Relaxed structures: Fm-3m HfC(100) on Pm-3m ScPt3(100)

8 cells of HfC(100) on 5 of ScPt3(100), with [010] along [012]; the film is strained by −4.1% and −4.1% in the plane and +1.3% along its normal. The learned potential PET-MAD placed the film on the substrate, for up to three pairs of terminations. DFT then relaxed up to 6 Å on each side of the interface, with the rest of the substrate held and the rest of the film rigid, and the same atoms of each slab alone.

The interface (40 C, 40 Hf, 45 Pt and 15 Sc atoms), relaxed in r2SCAN+rVV10:
140
Lattice="3.9734 7.9469 0 -7.9469 3.9734 0 0 0 35.84" pbc="T T F"
Sc -7.946 3.972 7.126
Sc -3.973 3.972 7.126
Sc 0 3.972 7.126
Sc -3.973 7.946 7.126
Sc 0 7.946 7.126
Pt -1.989 1.986 7.202
Pt -5.963 5.959 7.202
Pt -1.989 5.959 7.202
Pt 1.984 5.959 7.202
Pt -1.989 9.933 7.202
Pt -3.973 1.986 9.147
Pt 0.001 1.986 9.147
Pt -5.961 3.974 9.147
Pt -1.987 3.974 9.147
Pt 1.986 3.974 9.147
Pt -3.973 5.96 9.147
Pt 0.001 5.96 9.147
Pt -1.987 7.948 9.147
Pt 1.986 7.948 9.147
Pt -3.973 9.933 9.147
Pt -1.987 1.988 11.144
Sc -3.975 3.972 11.143
Sc -0.002 3.972 11.143
Pt -5.96 5.961 11.144
Pt -1.987 5.961 11.144
Pt 1.987 5.961 11.144
Sc -3.975 7.946 11.143
Sc -0.002 7.946 11.143
Sc 3.971 7.946 11.143
Pt -1.987 9.935 11.144
Pt 0 1.995 13.135
Pt -5.937 3.952 13.116
Pt -1.979 3.973 13.135
Pt 1.978 3.974 13.135
Pt -3.974 5.96 13.092
Pt -0.001 5.952 13.135
Pt 1.986 7.947 13.092
Pt -2.011 7.969 13.116
Pt -0.023 9.91 13.116
Pt -3.952 9.957 13.116
Pt -2.006 1.992 15.024
Pt -5.966 5.942 15.024
Pt -1.982 5.978 15.024
Pt 2.004 5.955 15.024
Sc -3.904 3.857 15.13
Sc -7.831 4.044 15.13
Sc -0.118 7.877 15.13
Sc -4.045 8.064 15.13
Pt -1.987 9.934 15.198
Sc -0.001 3.974 15.294
Pt -3.974 5.96 16.739
Pt 1.986 7.947 16.739
Pt -5.634 3.944 17.261
Pt -2.313 7.977 17.261
Pt -0.03 9.608 17.261
Pt -3.944 10.26 17.261
Pt -1.151 2.364 17.465
Pt -1.61 5.125 17.466
Pt 1.15 5.583 17.466
Pt -6.338 6.797 17.466
C -4.99 3.988 19.44
C -2.958 7.933 19.44
C 0.014 8.963 19.44
Hf -1.987 9.934 19.416
C -3.988 10.905 19.44
Hf -2.978 3.018 19.469
Hf -6.991 4.97 19.469
Hf -3.974 5.961 19.462
Hf -0.956 6.951 19.469
Hf 1.986 7.947 19.462
Hf -4.97 8.903 19.469
C -1.003 1.998 19.573
Hf 0 3.974 19.571
C -1.977 4.977 19.573
C 1.002 5.95 19.573
C -5.971 6.945 19.573
Hf -1.003 1.983 21.811
C -2.991 2.985 21.805
Hf -4.978 3.971 21.792
C 0 3.974 21.843
C -6.958 4.957 21.805
Hf -1.991 4.977 21.811
C -3.974 5.961 21.795
Hf 1.002 5.965 21.811
Hf -5.957 6.945 21.811
C -0.99 6.965 21.804
C 1.986 7.947 21.795
Hf -2.969 7.95 21.792
C -4.957 8.937 21.804
Hf -0.003 8.952 21.792
C -1.987 9.934 21.784
Hf -3.971 10.916 21.792
C -0.994 1.987 24.147
Hf -2.98 2.981 24.147
C -4.967 3.974 24.147
Hf 0 3.974 24.147
Hf -6.954 4.967 24.147
C -1.987 4.967 24.147
Hf -3.974 5.961 24.147
C 0.993 5.961 24.147
C -5.96 6.954 24.147
Hf -0.994 6.954 24.147
C -2.98 7.947 24.147
Hf 1.986 7.947 24.147
Hf -4.967 8.941 24.147
C 0 8.941 24.147
Hf -1.987 9.934 24.147
C -3.974 10.928 24.147
Hf -0.993 1.987 26.451
C -2.981 2.979 26.52
Hf -4.967 3.974 26.451
C -0.001 3.972 26.52
C -6.954 4.966 26.52
Hf -1.987 4.967 26.451
C -3.974 5.959 26.52
Hf 0.993 5.961 26.451
Hf -5.96 6.954 26.451
C -0.994 6.952 26.52
Hf -2.98 7.947 26.451
C 1.986 7.946 26.52
C -4.968 8.939 26.52
Hf 0 8.941 26.451
C -1.988 9.932 26.52
Hf -3.974 10.928 26.451
Hf -2.98 2.98 28.748
Hf 0 3.973 28.748
Hf -6.954 4.966 28.748
Hf -3.974 5.96 28.748
Hf -0.994 6.953 28.748
Hf 1.986 7.947 28.748
Hf -4.967 8.94 28.748
Hf -1.987 9.933 28.748
C -0.993 1.986 28.852
C -4.967 3.972 28.852
C -1.987 4.966 28.852
C 0.993 5.959 28.852
C -5.96 6.952 28.852
C -2.98 7.946 28.852
C 0 8.939 28.852
C -3.974 10.926 28.852

The strained slab of Fm-3m HfC(100) alone (40 C and 40 Hf atoms), relaxed in r2SCAN+rVV10:
80
Lattice="3.9734 7.9469 0 -7.9469 3.9734 0 0 0 23.04" pbc="T T F"
C -0.992 1.992 6.807
C -4.965 3.978 6.807
C -1.985 4.972 6.806
C 0.995 5.965 6.807
C -5.959 6.958 6.807
C -2.979 7.952 6.807
C 0.001 8.945 6.806
C -3.972 10.932 6.806
Hf -2.978 2.985 6.893
Hf 0.002 3.978 6.893
Hf -6.952 4.972 6.893
Hf -3.972 5.965 6.893
Hf -0.992 6.958 6.893
Hf 1.988 7.952 6.893
Hf -4.965 8.945 6.893
Hf -1.985 9.939 6.893
C -2.978 2.985 9.149
C 0.002 3.978 9.149
C -6.952 4.972 9.149
C -3.972 5.965 9.149
C -0.992 6.958 9.149
C 1.988 7.952 9.149
C -4.965 8.945 9.149
C -1.985 9.939 9.149
Hf -0.992 1.992 9.195
Hf -4.965 3.978 9.195
Hf -1.985 4.972 9.196
Hf 0.995 5.965 9.195
Hf -5.958 6.958 9.196
Hf -2.978 7.952 9.195
Hf 0.002 8.945 9.196
Hf -3.972 10.932 9.196
C -0.992 1.992 11.52
Hf -2.978 2.985 11.52
C -4.965 3.978 11.52
Hf 0.002 3.978 11.52
Hf -6.952 4.972 11.52
C -1.985 4.972 11.52
Hf -3.972 5.965 11.52
C 0.995 5.965 11.52
C -5.959 6.959 11.52
Hf -0.992 6.959 11.52
C -2.978 7.952 11.52
Hf 1.988 7.952 11.52
Hf -4.965 8.945 11.52
C 0.002 8.945 11.52
Hf -1.985 9.939 11.52
C -3.972 10.932 11.52
Hf -0.991 1.992 13.825
Hf -4.965 3.979 13.825
Hf -1.985 4.972 13.825
Hf 0.995 5.965 13.825
Hf -5.958 6.959 13.825
Hf -2.978 7.952 13.825
Hf 0.002 8.945 13.825
Hf -3.972 10.932 13.825
C -2.979 2.983 13.894
C 0.001 3.977 13.894
C -6.953 4.97 13.894
C -3.972 5.963 13.894
C -0.992 6.957 13.894
C 1.988 7.95 13.894
C -4.966 8.944 13.894
C -1.986 9.937 13.894
Hf -2.978 2.984 16.122
Hf 0.002 3.978 16.122
Hf -6.952 4.971 16.122
Hf -3.972 5.964 16.122
Hf -0.992 6.958 16.122
Hf 1.988 7.951 16.122
Hf -4.965 8.944 16.122
Hf -1.985 9.938 16.122
C -0.992 1.99 16.226
C -4.965 3.977 16.226
C -1.985 4.97 16.226
C 0.995 5.963 16.226
C -5.958 6.957 16.226
C -2.978 7.95 16.226
C 0.002 8.944 16.226
C -3.972 10.93 16.226

The interface (40 C, 40 Hf, 45 Pt and 15 Sc atoms), relaxed in r2SCAN+rVV10:
140
Lattice="3.9734 7.9469 0 -7.9469 3.9734 0 0 0 35.84" pbc="T T F"
Pt 0 1.985 7.116
Pt -5.961 3.972 7.116
Pt -1.988 3.972 7.116
Pt 1.986 3.972 7.116
Pt -3.973 5.959 7.116
Pt 0 5.959 7.116
Pt -1.988 7.945 7.116
Pt 1.986 7.945 7.116
Pt -3.973 9.932 7.116
Pt 0 9.932 7.116
Pt -1.987 1.986 9.032
Sc -7.945 3.973 8.97
Sc -3.971 3.973 8.97
Sc 0.002 3.973 8.97
Pt -5.96 5.96 9.032
Pt -1.987 5.96 9.032
Pt 1.986 5.96 9.032
Sc -3.971 7.947 8.97
Sc 0.002 7.947 8.97
Pt -1.987 9.933 9.032
Pt -3.974 1.986 10.995
Pt 0 1.986 10.995
Pt -5.961 3.972 10.995
Pt -1.987 3.973 10.995
Pt 1.986 3.972 10.995
Pt -3.974 5.959 10.995
Pt 0 5.959 10.995
Pt -1.987 7.946 10.995
Pt 1.986 7.946 10.995
Pt -3.974 9.933 10.995
Sc -3.982 3.978 12.932
Pt 1.978 5.965 12.935
Sc -0.005 0.004 12.959
Pt -1.991 1.988 12.976
Sc -0.013 3.979 12.961
Pt -5.974 5.967 12.977
Pt -1.992 5.97 12.975
Sc -3.983 7.947 12.959
Sc -0.007 7.956 12.96
Pt -1.996 9.934 12.976
Pt 1.955 4.024 14.942
Pt 0.022 5.984 14.943
Pt 1.986 7.917 14.942
Pt -4.031 9.927 14.938
Pt -4 2.028 14.965
Pt -0.017 1.995 14.984
Pt -5.947 3.999 14.964
Pt -2.033 3.968 14.963
Pt -3.973 5.942 14.963
Pt -2.003 7.954 14.98
Sc -7.844 3.971 16.803
Sc -0.152 3.991 16.799
Sc -4.002 7.839 16.801
Sc -0.012 8.089 16.799
Pt -1.985 1.848 17.002
Sc -4.006 3.994 16.954
Pt -1.862 5.993 16.999
Pt -6 6.126 16.99
Pt -2.154 9.927 16.982
Pt 1.949 5.977 17.174
C -1.032 4.989 19.006
C -5.006 7.003 19.01
C 0.922 8.96 19.008
C -3.051 10.98 19.023
C -0.058 2.025 19.302
C -4.028 4.008 19.315
C 1.93 5.997 19.317
C -2.046 7.985 19.308
Hf -2.034 3.054 19.405
Hf 0.99 3.988 19.43
Hf -6.025 4.969 19.404
Hf -3.071 6.006 19.403
Hf -0.078 6.939 19.43
Hf 2.872 8.005 19.424
Hf -4.009 9.029 19.426
Hf -1.015 9.961 19.404
C 0.942 4.009 21.642
C -0.063 6.985 21.642
C 2.913 7.99 21.642
C -4.029 8.987 21.642
Hf -0.06 2.025 21.717
C -2.045 3.021 21.657
Hf -4.033 4.012 21.706
C -6.02 5.004 21.657
C -3.041 5.999 21.657
Hf 1.928 5.999 21.694
Hf -2.046 7.986 21.718
C -1.05 9.972 21.657
Hf -1.057 5.006 21.762
Hf -5.025 6.988 21.761
Hf 0.934 8.983 21.761
Hf -3.035 10.966 21.759
C -0.059 2.025 24.034
Hf -2.046 3.019 24.034
C -4.033 4.012 24.034
Hf 0.934 4.012 24.034
Hf -6.019 5.005 24.034
C -1.053 5.005 24.034
Hf -3.039 5.999 24.034
C 1.928 5.999 24.034
C -5.026 6.992 24.034
Hf -0.059 6.992 24.034
C -2.046 7.986 24.034
Hf 2.921 7.986 24.034
Hf -4.033 8.979 24.034
C 0.934 8.979 24.034
Hf -1.053 9.972 24.034
C -3.039 10.966 24.034
Hf -0.059 2.026 26.338
Hf -4.032 4.012 26.338
Hf -1.052 5.006 26.338
Hf 1.928 5.999 26.338
Hf -5.026 6.992 26.338
Hf -2.046 7.986 26.338
Hf 0.934 8.979 26.338
Hf -3.039 10.966 26.338
C -2.046 3.017 26.407
C 0.933 4.01 26.407
C -6.02 5.004 26.407
C -3.04 5.997 26.407
C -0.06 6.99 26.407
C 2.92 7.984 26.407
C -4.033 8.977 26.407
C -1.053 9.97 26.407
Hf -2.046 3.018 28.635
Hf 0.934 4.011 28.635
Hf -6.019 5.005 28.635
Hf -3.039 5.998 28.635
Hf -0.059 6.991 28.635
Hf 2.921 7.985 28.635
Hf -4.033 8.978 28.635
Hf -1.052 9.972 28.635
C -0.059 2.024 28.739
C -4.032 4.01 28.739
C -1.052 5.004 28.739
C 1.928 5.997 28.739
C -5.026 6.99 28.739
C -2.046 7.984 28.739
C 0.934 8.977 28.739
C -3.039 10.964 28.739
